Relaxed surfaces of LiHf3N4 (Pm-3m)

Miller indices refer to the conventional cell with roughly a = 4.5 Å. A slab's termination, or an adsorbate's site, needn't be the most stable one. Unless it was free, the lattice is the bulk crystal's, which may come from another functional.

A (100) slab (9 Hf, 3 Li and 12 N atoms), relaxed in r2SCAN with the first 8 atoms held:
24
Lattice="4.4527 0 0 0 4.4527 0 0 0 26.1318" pbc="T T F"
N 0 0 11.953
Hf 2.226 0 11.953
Hf 0 2.226 11.953
N 2.226 2.226 11.953
Li 0 0 14.179
N 2.226 0 14.179
N 0 2.226 14.179
Hf 2.226 2.226 14.179
N 0 0 7.306
N 2.226 2.226 7.478
Hf 2.226 0 7.61
Hf 0 2.226 7.61
N 2.226 0 9.655
N 0 2.226 9.655
Li 0 0 9.797
Hf 2.226 2.226 9.754
N 0 0 16.364
Hf 2.226 0 16.44
Hf 0 2.226 16.44
N 2.226 2.226 16.484
Li 0 0 18.531
N 2.226 0 18.547
N 0 2.226 18.547
Hf 2.226 2.226 18.676

A (110) slab (12 Hf, 4 Li and 16 N atoms), relaxed in r2SCAN:
32
Lattice="4.4527 0 0 0 6.2971 0 0 0 27.5941" pbc="T T F"
N 0 4.87 7.532
Hf 2.226 4.629 7.722
N 2.226 3.253 9.113
N 2.226 6.204 9.09
Li 0 3.268 9.161
Hf 0 6.166 9.209
N 0 1.615 10.519
Hf 2.226 1.613 10.507
N 0 4.749 10.692
Hf 2.226 4.748 10.799
N 2.226 0.011 12.205
Hf 0 3.115 12.24
N 2.226 3.109 12.218
Li 0 6.274 12.269
Hf 2.226 1.523 13.717
N 0 1.528 13.774
N 0 4.677 13.82
Hf 2.226 4.672 13.877
Li 0 3.126 15.325
N 2.226 3.16 15.389
Hf 0 6.263 15.354
N 2.226 6.257 15.376
Hf 2.226 1.6 16.795
N 0 1.601 16.902
N 0 4.763 17.076
Hf 2.226 4.761 17.087
Li 0 0.119 18.433
Hf 0 3.017 18.385
N 2.226 0.105 18.481
N 2.226 3.055 18.504
Hf 2.226 1.481 19.872
N 0 1.722 20.062
